Relaxed structures from a DFT study of Fe on Mo's site in free-standing monolayer 2H-MoTe2

They can include metastable forms and reference structures, such as a clean host or a free molecule. Learned potentials proposed many of the starting structures, and made any amorphous part.

A slab (FeMo35Te72, charge -2, net moment 4 μB), relaxed in HSE06:
108
Lattice="21.0747 0 0 -10.5374 18.2512 0 0 0 20" pbc="T T F"
Te 3.52 2.032 8.237
Te 7.03 2.017 8.224
Te 10.543 2.025 8.212
Te 14.054 2.017 8.221
Te 17.571 2.015 8.232
Te -1.743 5.11 8.173
Te 1.758 5.133 8.16
Te 5.261 5.082 8.223
Te 8.781 5.069 8.22
Te 12.302 5.069 8.219
Te 15.824 5.073 8.223
Te -3.509 8.123 8.211
Te 0.001 8.126 8.226
Te 3.514 8.131 8.209
Te 7.026 8.117 8.212
Te 10.542 8.118 8.219
Te 14.055 8.113 8.212
Te -5.256 11.148 8.211
Te 5.252 11.147 8.208
Te -1.75 11.156 8.205
Te 1.749 11.158 8.206
Te 8.774 11.16 8.221
Te 12.305 11.164 8.223
Te -6.983 14.182 8.176
Te -3.498 14.187 8.224
Te 0 14.187 8.207
Te 3.496 14.186 8.219
Te 6.978 14.164 8.184
Te 10.528 14.204 8.231
Te -5.218 17.208 8.167
Te -1.742 17.229 8.21
Te 1.741 17.226 8.208
Te 5.218 17.212 8.184
Te 8.703 17.193 8.227
Te 0.029 2.034 8.311
Te -8.761 17.252 8.308
Mo 8.793 3.035 10
Mo 12.294 3.036 10
Mo 15.805 3.043 10
Mo 5.286 3.054 10
Mo -1.8 3.169 10
Mo 1.823 3.212 10
Mo -3.483 6.109 10
Mo 0.008 6.09 10
Mo 3.489 6.121 10
Mo 7.025 6.097 10
Mo 10.543 6.086 10
Mo 14.059 6.092 10
Mo -5.265 9.126 10
Mo -1.763 9.145 10
Mo 1.765 9.147 10
Mo 5.268 9.13 10
Mo 8.777 9.127 10
Mo 12.306 9.127 10
Mo -6.99 12.176 10
Mo -3.498 12.152 10
Mo -0.002 12.166 10
Mo 3.497 12.155 10
Mo 6.986 12.158 10
Mo 10.537 12.163 10
Mo -8.699 15.107 10
Mo 8.688 15.115 10
Mo -5.256 15.21 10
Mo -1.735 15.205 10
Mo 1.738 15.202 10
Mo 5.249 15.198 10
Mo -6.864 18.222 10
Mo -3.495 18.214 10
Mo 0.001 18.248 10
Mo 3.485 18.221 10
Mo 6.899 18.217 10
Fe 10.487 18.212 10
Te 0.029 2.034 11.689
Te -8.761 17.252 11.691
Te 3.52 2.032 11.763
Te 7.03 2.017 11.776
Te 10.543 2.025 11.787
Te 14.054 2.017 11.778
Te 17.571 2.015 11.768
Te -1.743 5.11 11.827
Te 1.758 5.133 11.84
Te 5.261 5.082 11.777
Te 8.781 5.069 11.78
Te 12.302 5.069 11.781
Te 15.824 5.073 11.777
Te -3.509 8.123 11.789
Te 0.001 8.126 11.774
Te 3.514 8.131 11.79
Te 7.026 8.117 11.788
Te 10.542 8.118 11.781
Te 14.055 8.113 11.788
Te -5.256 11.149 11.788
Te 5.252 11.147 11.792
Te -1.75 11.156 11.795
Te 1.749 11.158 11.793
Te 8.774 11.16 11.779
Te 12.305 11.164 11.777
Te -6.983 14.182 11.823
Te -3.498 14.187 11.776
Te 0 14.187 11.793
Te 3.495 14.186 11.781
Te 6.978 14.164 11.816
Te 10.528 14.204 11.769
Te -5.218 17.208 11.833
Te -1.742 17.229 11.79
Te 1.741 17.226 11.792
Te 5.218 17.212 11.816
Te 8.703 17.193 11.773

A slab (FeMo35Te72, charge -2, net moment 2 μB), relaxed in HSE06:
108
Lattice="21.0747 0 0 -10.5374 18.2512 0 0 0 20" pbc="T T F"
Te -1.748 5.147 8.144
Te 5.196 17.192 8.146
Te 3.521 2.027 8.232
Te 7.03 2.017 8.223
Te 10.539 2.027 8.211
Te 14.052 2.01 8.227
Te 17.572 2.025 8.249
Te 1.75 5.13 8.163
Te 5.256 5.081 8.226
Te 8.779 5.071 8.22
Te 12.302 5.068 8.221
Te 15.823 5.078 8.225
Te -3.514 8.132 8.211
Te 0.001 8.132 8.229
Te 3.512 8.131 8.209
Te 7.024 8.117 8.211
Te 10.538 8.119 8.22
Te 14.052 8.115 8.21
Te -5.255 11.148 8.21
Te 5.252 11.147 8.209
Te -1.751 11.159 8.204
Te 1.746 11.158 8.203
Te 8.768 11.167 8.226
Te 12.304 11.162 8.222
Te -6.97 14.169 8.172
Te -3.495 14.185 8.222
Te -0.004 14.186 8.204
Te 3.49 14.183 8.227
Te 6.967 14.175 8.167
Te 10.544 14.202 8.232
Te -5.211 17.205 8.169
Te -1.741 17.228 8.209
Te 1.733 17.226 8.209
Te -8.731 17.221 8.279
Te -0.005 2.023 8.359
Te 8.77 17.254 8.363
Mo 10.533 -0.001 10
Mo 5.284 3.049 10
Mo 8.79 3.036 10
Mo 12.289 3.032 10
Mo 15.794 3.051 10
Mo 1.831 3.208 10
Mo -1.81 3.253 10
Mo -3.477 6.119 10
Mo -0.004 6.093 10
Mo 3.483 6.12 10
Mo 7.022 6.098 10
Mo 10.539 6.086 10
Mo 14.058 6.098 10
Mo -5.271 9.13 10
Mo 5.268 9.128 10
Mo 8.771 9.129 10
Mo 12.304 9.127 10
Mo -1.765 9.152 10
Mo 1.766 9.152 10
Mo 3.493 12.147 10
Mo -6.987 12.172 10
Mo -3.498 12.153 10
Mo -0.002 12.167 10
Mo 6.979 12.177 10
Mo 10.541 12.161 10
Mo -8.671 15.102 10
Mo 8.677 15.075 10
Mo -5.251 15.203 10
Mo -1.736 15.203 10
Mo 1.726 15.203 10
Mo 5.249 15.21 10
Fe -10.402 18.176 10
Mo -6.86 18.22 10
Mo -3.492 18.215 10
Mo 3.49 18.201 10
Mo 6.808 18.196 10
Te -0.005 2.023 11.641
Te 8.77 17.254 11.637
Te -8.731 17.221 11.721
Te 3.521 2.027 11.768
Te 7.03 2.017 11.777
Te 10.539 2.027 11.789
Te 14.052 2.009 11.773
Te 17.572 2.025 11.752
Te 1.75 5.129 11.837
Te 5.256 5.081 11.774
Te 8.779 5.071 11.78
Te 12.302 5.068 11.779
Te 15.823 5.078 11.775
Te -3.514 8.132 11.789
Te 0.001 8.132 11.771
Te 3.512 8.131 11.79
Te 7.024 8.117 11.789
Te 10.538 8.119 11.78
Te 14.052 8.115 11.79
Te -5.255 11.148 11.79
Te 5.252 11.147 11.79
Te -1.751 11.159 11.796
Te 1.746 11.158 11.797
Te 8.768 11.167 11.774
Te 12.304 11.162 11.778
Te -6.969 14.169 11.828
Te -3.495 14.185 11.778
Te -0.004 14.186 11.796
Te 3.49 14.183 11.773
Te 6.967 14.175 11.833
Te 10.544 14.202 11.768
Te -5.211 17.205 11.83
Te -1.742 17.228 11.791
Te 1.733 17.226 11.791
Te -1.748 5.147 11.856
Te 5.196 17.192 11.854

A slab (FeMo35Te72, charge -2, net moment 6 μB), relaxed in HSE06:
108
Lattice="21.0747 0 0 -10.5374 18.2512 0 0 0 20" pbc="T T F"
Te -1.754 5.156 8.135
Te 5.196 17.192 8.135
Te 3.501 2.019 8.234
Te 7.025 2.02 8.219
Te 10.538 2.025 8.211
Te 14.059 2.012 8.216
Te 1.751 5.117 8.19
Te 5.256 5.073 8.223
Te 8.779 5.068 8.218
Te 12.304 5.064 8.226
Te 15.824 5.07 8.216
Te -3.514 8.128 8.218
Te 0.003 8.136 8.22
Te 3.511 8.128 8.207
Te 7.022 8.113 8.215
Te 10.537 8.114 8.218
Te 14.052 8.112 8.211
Te -5.257 11.149 8.208
Te 5.254 11.146 8.207
Te -1.753 11.16 8.206
Te 1.748 11.158 8.208
Te 8.772 11.163 8.223
Te 12.3 11.157 8.219
Te -6.986 14.169 8.192
Te -3.497 14.186 8.216
Te -0.004 14.189 8.206
Te 3.493 14.181 8.22
Te 6.981 14.176 8.189
Te 10.539 14.209 8.235
Te -8.691 17.185 8.17
Te -5.227 17.216 8.193
Te -1.747 17.229 8.208
Te 1.741 17.23 8.218
Te 17.611 2 8.292
Te -0.01 2.066 8.264
Te 8.744 17.227 8.265
Mo 10.529 0.001 10
Mo 5.276 3.041 10
Mo 8.788 3.037 10
Mo 12.295 3.022 10
Mo 15.786 3.053 10
Mo 1.79 3.156 10
Mo -1.742 3.273 10
Mo -3.488 6.103 10
Mo -0.021 6.109 10
Mo 3.497 6.121 10
Mo 7.022 6.088 10
Mo 10.537 6.084 10
Mo 14.067 6.092 10
Mo -5.274 9.132 10
Mo -1.756 9.15 10
Mo 1.764 9.145 10
Mo 5.263 9.128 10
Mo 8.775 9.126 10
Mo 12.301 9.122 10
Mo -6.995 12.157 10
Mo -3.5 12.158 10
Mo -0.004 12.17 10
Mo 3.499 12.151 10
Mo 6.984 12.162 10
Mo 10.542 12.161 10
Mo -8.697 15.144 10
Mo 8.697 15.122 10
Mo -5.246 15.196 10
Mo -1.742 15.203 10
Mo 1.735 15.197 10
Mo 5.237 15.214 10
Fe -10.359 18.15 10.001
Mo 6.832 18.123 10
Mo -6.928 18.211 10
Mo -3.488 18.231 10
Mo 3.508 18.22 10
Te 17.611 1.999 11.708
Te -0.01 2.067 11.736
Te 8.743 17.226 11.736
Te 3.501 2.019 11.766
Te 7.025 2.021 11.781
Te 10.538 2.025 11.789
Te 14.059 2.012 11.784
Te 1.751 5.117 11.81
Te 5.256 5.073 11.777
Te 8.779 5.068 11.782
Te 12.303 5.064 11.775
Te 15.824 5.07 11.784
Te -3.513 8.128 11.782
Te 0.003 8.135 11.78
Te 3.511 8.127 11.793
Te 7.022 8.113 11.785
Te 10.537 8.114 11.782
Te 14.052 8.112 11.789
Te -5.257 11.149 11.792
Te 5.254 11.146 11.793
Te -1.752 11.159 11.795
Te 1.748 11.158 11.793
Te 8.772 11.163 11.777
Te 12.3 11.157 11.781
Te -6.985 14.169 11.808
Te -3.497 14.186 11.784
Te -0.004 14.189 11.795
Te 3.493 14.181 11.78
Te 6.981 14.176 11.811
Te 10.539 14.209 11.766
Te -8.69 17.184 11.831
Te -5.227 17.216 11.808
Te -1.747 17.229 11.792
Te 1.741 17.23 11.782
Te -1.754 5.155 11.865
Te 5.196 17.192 11.865

A slab (FeMo35Te72, charge -2), relaxed in HSE06:
108
Lattice="21.0747 0 0 -10.5374 18.2512 0 0 0 20" pbc="T T F"
Te 3.498 2.021 8.234
Te 7.023 2.008 8.225
Te 10.535 2.024 8.211
Te 14.047 2.01 8.225
Te 17.56 2.024 8.236
Te -1.755 5.131 8.164
Te 1.752 5.116 8.181
Te 5.258 5.07 8.224
Te 8.777 5.067 8.219
Te 12.296 5.068 8.221
Te 15.815 5.076 8.222
Te -3.512 8.125 8.212
Te 0.002 8.126 8.224
Te 3.513 8.122 8.211
Te 7.024 8.113 8.211
Te 10.537 8.123 8.222
Te 14.05 8.116 8.21
Te -5.252 11.144 8.211
Te 5.257 11.145 8.213
Te -1.746 11.152 8.204
Te 1.751 11.152 8.205
Te 8.771 11.171 8.224
Te 12.306 11.171 8.224
Te -6.955 14.166 8.151
Te -3.489 14.181 8.225
Te 0.003 14.181 8.204
Te 3.496 14.182 8.224
Te 6.969 14.177 8.159
Te 10.538 14.225 8.248
Te -5.212 17.197 8.165
Te -1.737 17.224 8.208
Te 1.741 17.224 8.21
Te 5.214 17.198 8.159
Te -0.007 2.034 8.306
Te -8.773 17.24 8.331
Te 8.824 17.28 8.353
Fe 0.064 0.07 10
Mo 5.273 3.04 10
Mo 8.784 3.033 10
Mo 12.285 3.032 10
Mo 15.789 3.05 10
Mo -1.811 3.201 10
Mo 1.779 3.162 10
Mo -3.491 6.11 10
Mo -0.001 6.093 10
Mo 3.49 6.108 10
Mo 7.021 6.092 10
Mo 10.536 6.086 10
Mo 14.053 6.095 10
Mo -5.269 9.124 10
Mo -1.759 9.143 10
Mo 1.764 9.142 10
Mo 5.269 9.121 10
Mo 8.769 9.131 10
Mo 12.305 9.132 10
Mo -3.491 12.145 10
Mo 3.496 12.147 10
Mo -6.98 12.179 10
Mo 0.002 12.161 10
Mo 6.986 12.183 10
Mo 10.539 12.164 10
Mo -8.63 15.076 10
Mo 8.646 15.115 10
Mo -5.252 15.195 10
Mo -1.727 15.201 10
Mo 1.734 15.199 10
Mo 5.256 15.201 10
Mo -6.848 18.215 10
Mo -3.489 18.206 10
Mo 0 18.247 10
Mo 3.496 18.207 10
Mo 6.849 18.208 10
Te 8.824 17.28 11.647
Te -0.007 2.034 11.694
Te -8.773 17.24 11.669
Te 3.498 2.021 11.766
Te 7.023 2.008 11.775
Te 10.535 2.024 11.789
Te 14.047 2.01 11.775
Te 17.56 2.024 11.765
Te -1.755 5.131 11.836
Te 1.752 5.116 11.819
Te 5.258 5.07 11.776
Te 8.777 5.067 11.781
Te 12.296 5.068 11.779
Te 15.815 5.076 11.778
Te -3.512 8.125 11.788
Te 0.002 8.126 11.776
Te 3.513 8.122 11.789
Te 7.024 8.113 11.789
Te 10.537 8.123 11.778
Te 14.05 8.116 11.79
Te -5.252 11.144 11.789
Te 5.257 11.145 11.787
Te -1.746 11.152 11.796
Te 1.751 11.152 11.795
Te 8.771 11.171 11.776
Te 12.306 11.171 11.776
Te -6.955 14.166 11.849
Te -3.489 14.181 11.775
Te 0.003 14.181 11.796
Te 3.496 14.182 11.776
Te 6.969 14.177 11.84
Te 10.538 14.225 11.752
Te -5.212 17.197 11.835
Te -1.737 17.224 11.792
Te 1.741 17.224 11.79
Te 5.214 17.198 11.842

A slab (FeMo35Te72, charge +1, net moment 1 μB), relaxed in HSE06:
108
Lattice="21.0747 0 0 -10.5374 18.2512 0 0 0 20" pbc="T T F"
Te 3.526 2.025 8.208
Te 7.031 2.022 8.212
Te 10.533 2.029 8.206
Te 14.033 2.025 8.217
Te 17.529 2.042 8.198
Te -1.764 5.102 8.171
Te 1.749 5.083 8.178
Te 5.265 5.071 8.218
Te 8.778 5.068 8.213
Te 12.287 5.07 8.211
Te 15.798 5.081 8.218
Te -3.518 8.117 8.208
Te 0 8.106 8.228
Te 3.516 8.109 8.212
Te 7.026 8.108 8.204
Te 10.534 8.11 8.213
Te 14.044 8.11 8.206
Te -5.262 11.143 8.211
Te -1.751 11.149 8.208
Te 1.758 11.15 8.206
Te 5.27 11.147 8.214
Te 12.299 11.146 8.213
Te 8.776 11.151 8.217
Te -6.989 14.168 8.183
Te -3.502 14.186 8.219
Te 0.004 14.188 8.209
Te 3.514 14.193 8.226
Te 7.006 14.189 8.18
Te 10.543 14.181 8.209
Te -5.23 17.215 8.183
Te -1.746 17.233 8.211
Te 1.746 17.235 8.209
Te 5.233 17.222 8.173
Te -0.028 2.005 8.325
Te -8.742 17.211 8.269
Te 8.783 17.267 8.322
Mo 10.537 0.005 10
Mo 17.429 0.026 10
Mo 5.274 3.035 10
Mo 8.781 3.037 10
Mo 12.28 3.041 10
Mo 15.79 3.047 10
Mo 1.809 3.111 10
Mo 19.224 3.141 10
Mo -0.006 6.049 10
Mo -3.5 6.093 10
Mo 3.49 6.078 10
Mo 7.022 6.089 10
Mo 10.533 6.082 10
Mo 14.04 6.091 10
Mo -1.767 9.128 10
Mo 1.767 9.128 10
Mo 5.277 9.117 10
Mo 8.773 9.121 10
Mo 12.295 9.123 10
Mo 15.799 9.118 10
Mo -7.013 12.166 10
Mo -3.506 12.155 10
Mo 0.005 12.161 10
Mo 3.512 12.154 10.001
Mo 7.018 12.183 10
Mo 10.542 12.161 10
Mo -8.725 15.122 10
Mo 8.745 15.127 10
Mo -5.27 15.207 10
Mo -1.745 15.206 10
Mo 1.748 15.212 10.001
Mo 5.29 15.225 10.001
Fe -10.444 18.19 10
Mo -6.925 18.241 10
Mo -3.508 18.237 10
Mo 3.507 18.232 10.001
Te -0.028 2.005 11.675
Te -8.741 17.211 11.731
Te 8.783 17.267 11.679
Te 3.525 2.025 11.792
Te 7.031 2.022 11.788
Te 10.533 2.029 11.794
Te 14.033 2.025 11.783
Te 17.53 2.043 11.803
Te -1.764 5.102 11.829
Te 1.749 5.083 11.822
Te 5.265 5.07 11.782
Te 8.777 5.068 11.787
Te 12.287 5.07 11.79
Te 15.799 5.081 11.782
Te -3.518 8.117 11.792
Te 0 8.105 11.772
Te 3.516 8.109 11.788
Te 7.026 8.108 11.796
Te 10.534 8.11 11.787
Te 14.044 8.11 11.794
Te -5.263 11.143 11.789
Te -1.751 11.149 11.793
Te 1.758 11.149 11.795
Te 5.27 11.147 11.787
Te 12.299 11.146 11.787
Te 8.777 11.151 11.783
Te -6.989 14.169 11.817
Te -3.502 14.186 11.782
Te 0.004 14.187 11.792
Te 3.514 14.193 11.775
Te 7.006 14.189 11.821
Te 10.543 14.181 11.791
Te -5.23 17.215 11.817
Te -1.747 17.233 11.789
Te 1.746 17.235 11.792
Te 5.233 17.222 11.828

A slab (FeMo35Te72, net moment 2 μB), relaxed in HSE06:
108
Lattice="21.0747 0 0 -10.5374 18.2512 0 0 0 20" pbc="T T F"
Te -1.753 5.162 8.123
Te 5.19 17.19 8.123
Te 3.529 2.029 8.197
Te 7.035 2.025 8.217
Te 10.538 2.028 8.206
Te 14.051 2.014 8.215
Te 1.747 5.083 8.203
Te 5.268 5.071 8.221
Te 8.785 5.07 8.212
Te 12.304 5.064 8.223
Te 15.82 5.076 8.215
Te -3.518 8.13 8.219
Te 0.008 8.129 8.223
Te 3.518 8.115 8.211
Te 7.03 8.109 8.211
Te 10.54 8.109 8.212
Te 14.051 8.112 8.206
Te 5.27 11.148 8.211
Te 12.302 11.147 8.217
Te -5.263 11.153 8.207
Te -1.754 11.16 8.206
Te 1.754 11.156 8.208
Te 8.781 11.154 8.221
Te -7 14.177 8.195
Te -3.507 14.193 8.22
Te -0.004 14.191 8.206
Te 3.502 14.181 8.222
Te 7.01 14.198 8.204
Te 10.546 14.181 8.196
Te -5.239 17.226 8.194
Te -1.751 17.233 8.207
Te 1.738 17.233 8.219
Te -0.039 2.01 8.332
Te 17.586 2.015 8.279
Te -8.746 17.218 8.26
Te 8.777 17.28 8.33
Mo 3.591 0.009 10
Mo 10.522 0.007 10
Mo 5.273 3.033 10
Mo 8.791 3.042 10
Mo 12.291 3.022 10
Mo 1.826 3.08 10
Mo 15.778 3.058 10
Mo -1.769 3.285 10
Mo -3.482 6.096 10
Mo -0.02 6.087 10
Mo 3.5 6.091 10
Mo 7.03 6.085 10
Mo 10.539 6.083 10
Mo 14.067 6.097 10
Mo -1.757 9.146 10
Mo 1.771 9.138 10
Mo 5.276 9.122 10
Mo 8.783 9.121 10
Mo 12.299 9.118 10
Mo 15.793 9.136 10
Mo 3.51 12.15 10
Mo -7.008 12.166 10
Mo -3.509 12.16 10
Mo -0.003 12.169 10
Mo 7.013 12.175 10
Mo 10.548 12.17 10
Mo 8.786 15.133 9.999
Mo 12.324 15.139 10
Mo -5.271 15.212 10
Mo -1.748 15.21 10
Mo 1.739 15.2 10
Mo 5.255 15.226 10
Mo 6.81 18.141 10
Fe -10.412 18.176 10
Mo -3.501 18.238 10
Mo 3.517 18.221 10
Te -0.039 2.01 11.667
Te 17.586 2.014 11.72
Te -8.746 17.218 11.74
Te 8.777 17.281 11.669
Te 3.529 2.028 11.802
Te 7.035 2.025 11.783
Te 10.538 2.028 11.795
Te 14.052 2.014 11.785
Te 1.747 5.083 11.797
Te 5.268 5.071 11.78
Te 8.785 5.069 11.788
Te 12.304 5.064 11.777
Te 15.82 5.076 11.785
Te -3.518 8.13 11.781
Te 0.007 8.128 11.778
Te 3.518 8.114 11.79
Te 7.03 8.109 11.79
Te 10.54 8.109 11.788
Te 14.051 8.112 11.795
Te 5.27 11.148 11.79
Te 12.302 11.147 11.783
Te -5.263 11.153 11.793
Te -1.754 11.16 11.795
Te 1.754 11.156 11.793
Te 8.781 11.155 11.78
Te -7.001 14.177 11.805
Te -3.507 14.193 11.781
Te -0.004 14.191 11.794
Te 3.502 14.181 11.778
Te 7.01 14.198 11.796
Te 10.546 14.182 11.803
Te -5.239 17.226 11.806
Te -1.752 17.233 11.794
Te 1.739 17.233 11.781
Te -1.754 5.162 11.877
Te 5.191 17.19 11.877

A slab (FeMo35Te72, net moment 2 μB), relaxed in HSE06:
108
Lattice="21.0747 0 0 -10.5374 18.2512 0 0 0 20" pbc="T T F"
Te 3.54 2.042 8.208
Te 7.032 2.024 8.22
Te 10.536 2.031 8.208
Te 14.04 2.025 8.219
Te 17.531 2.041 8.205
Te -1.753 5.092 8.171
Te 1.75 5.096 8.169
Te 5.263 5.085 8.223
Te 8.778 5.072 8.215
Te 12.292 5.072 8.214
Te 15.808 5.085 8.222
Te -3.515 8.12 8.209
Te -0.001 8.11 8.232
Te 3.513 8.12 8.21
Te 7.025 8.115 8.206
Te 10.536 8.116 8.219
Te 14.046 8.115 8.205
Te -5.266 11.151 8.217
Te -1.753 11.155 8.205
Te 1.751 11.156 8.205
Te 5.264 11.151 8.218
Te 8.775 11.157 8.215
Te 12.297 11.157 8.214
Te -6.989 14.18 8.171
Te -3.504 14.192 8.221
Te -0.001 14.192 8.209
Te 3.503 14.193 8.222
Te 6.988 14.18 8.174
Te 10.536 14.201 8.235
Te -5.232 17.216 8.176
Te -1.746 17.237 8.209
Te 1.746 17.237 8.21
Te 5.234 17.219 8.181
Te -8.745 17.232 8.288
Te 8.743 17.232 8.284
Te -0.001 1.942 8.37
Mo 3.643 0.014 9.999
Mo 10.537 0.006 10
Mo 17.438 0.021 10
Mo 8.788 3.041 10
Mo 12.284 3.041 10
Mo 1.832 3.144 10
Mo 5.282 3.052 10
Mo 15.79 3.052 10
Mo 19.236 3.137 10
Mo -3.486 6.102 9.999
Mo -0.001 6.055 10
Mo 3.483 6.1 10
Mo 7.027 6.1 10
Mo 10.536 6.085 10
Mo 14.044 6.099 10
Mo -1.77 9.14 10
Mo 1.767 9.14 10
Mo 5.274 9.122 10.001
Mo 8.77 9.132 10
Mo 12.301 9.132 10
Mo 15.799 9.121 9.999
Mo -7.019 12.186 9.999
Mo -3.504 12.16 9.999
Mo -0.001 12.165 10
Mo 3.501 12.161 10
Mo 7.017 12.186 10.001
Mo 10.537 12.158 10
Mo -8.694 15.144 9.999
Mo 8.695 15.148 10
Mo -5.278 15.205 9.999
Mo -1.744 15.214 10
Mo 1.743 15.213 10
Mo 5.276 15.206 10.001
Fe 10.532 18.065 9.999
Mo -3.508 18.226 10
Mo 3.506 18.229 10
Te -0.002 1.942 11.629
Te -8.745 17.233 11.71
Te 8.745 17.234 11.716
Te 3.54 2.041 11.791
Te 7.032 2.023 11.78
Te 10.536 2.031 11.792
Te 14.04 2.025 11.781
Te 17.53 2.042 11.794
Te -1.754 5.092 11.828
Te 1.75 5.095 11.831
Te 5.263 5.084 11.778
Te 8.778 5.072 11.786
Te 12.293 5.072 11.786
Te 15.808 5.086 11.776
Te -3.515 8.12 11.79
Te -0.001 8.11 11.768
Te 3.512 8.12 11.791
Te 7.025 8.115 11.795
Te 10.536 8.116 11.782
Te 14.047 8.115 11.794
Te -5.266 11.151 11.782
Te -1.754 11.155 11.794
Te 1.751 11.155 11.795
Te 5.264 11.151 11.783
Te 8.776 11.157 11.786
Te 12.297 11.157 11.786
Te -6.988 14.18 11.828
Te -3.504 14.192 11.778
Te -0.001 14.192 11.791
Te 3.502 14.193 11.779
Te 6.988 14.181 11.827
Te 10.537 14.201 11.765
Te -5.233 17.215 11.823
Te -1.747 17.237 11.79
Te 1.746 17.237 11.79
Te 5.234 17.218 11.82

A slab (FeMo35Te72, charge -1, net moment 1 μB), relaxed in HSE06:
108
Lattice="21.0747 0 0 -10.5374 18.2512 0 0 0 20" pbc="T T F"
Te 5.202 17.203 8.143
Te 3.52 2.026 8.234
Te 7.029 2.02 8.218
Te 10.536 2.03 8.208
Te 14.044 2.017 8.222
Te 17.555 2.036 8.238
Te -1.748 5.129 8.152
Te 1.748 5.118 8.161
Te 5.257 5.08 8.224
Te 8.777 5.071 8.219
Te 12.298 5.07 8.219
Te 15.817 5.084 8.223
Te -3.513 8.128 8.212
Te 0.003 8.126 8.229
Te 3.516 8.128 8.213
Te 7.026 8.117 8.208
Te 10.537 8.117 8.218
Te 14.049 8.117 8.209
Te -5.258 11.149 8.211
Te -1.749 11.159 8.206
Te 1.753 11.16 8.204
Te 5.264 11.153 8.212
Te 8.776 11.164 8.222
Te 12.301 11.16 8.217
Te -6.982 14.175 8.188
Te -3.496 14.186 8.22
Te 0.001 14.19 8.206
Te 3.502 14.189 8.227
Te 6.992 14.189 8.182
Te 10.54 14.208 8.228
Te -5.209 17.206 8.165
Te -1.743 17.232 8.212
Te 1.739 17.233 8.211
Te -8.718 17.214 8.257
Te 8.751 17.259 8.321
Te -0.009 1.948 8.38
Mo 10.535 0.006 10
Mo 5.287 3.049 10
Mo 8.787 3.036 10
Mo 12.284 3.035 10
Mo 15.784 3.057 10
Mo -1.805 3.214 10
Mo 1.807 3.188 10
Mo -3.479 6.111 10
Mo -0.002 6.081 10
Mo 3.481 6.109 10
Mo 7.021 6.1 10
Mo 10.538 6.087 10
Mo 14.054 6.1 10
Mo -5.272 9.129 10
Mo -1.764 9.148 10
Mo 1.768 9.15 10
Mo 5.277 9.13 10
Mo 8.774 9.129 10
Mo 12.3 9.131 10
Mo -7.002 12.169 10
Mo -3.499 12.157 10
Mo 0.003 12.169 10
Mo 3.503 12.153 10
Mo 7.003 12.185 10
Mo 10.544 12.17 10
Mo -8.702 15.14 10
Mo 8.71 15.137 10
Mo -5.254 15.206 10
Mo -1.738 15.205 10
Mo 1.737 15.209 10
Mo 5.267 15.218 10
Fe 10.632 18.023 10
Mo -6.862 18.213 10
Mo -3.5 18.224 10
Mo 3.501 18.214 10
Mo 6.813 18.216 10
Te -0.009 1.948 11.62
Te -8.718 17.214 11.743
Te 8.751 17.259 11.679
Te 3.52 2.027 11.766
Te 7.029 2.02 11.782
Te 10.536 2.03 11.792
Te 14.044 2.017 11.778
Te 17.555 2.036 11.762
Te -1.748 5.129 11.848
Te 1.748 5.118 11.839
Te 5.257 5.08 11.776
Te 8.777 5.071 11.781
Te 12.298 5.07 11.781
Te 15.817 5.084 11.777
Te -3.513 8.128 11.788
Te 0.003 8.126 11.771
Te 3.516 8.128 11.787
Te 7.026 8.117 11.792
Te 10.537 8.117 11.782
Te 14.049 8.117 11.791
Te -5.258 11.149 11.789
Te -1.749 11.159 11.794
Te 1.753 11.16 11.796
Te 5.264 11.153 11.788
Te 8.776 11.164 11.778
Te 12.301 11.16 11.783
Te -6.982 14.175 11.813
Te -3.496 14.186 11.78
Te 0.001 14.19 11.794
Te 3.502 14.189 11.773
Te 6.992 14.189 11.818
Te 10.539 14.208 11.772
Te -5.209 17.206 11.835
Te -1.743 17.232 11.788
Te 1.739 17.233 11.789
Te 5.202 17.203 11.857
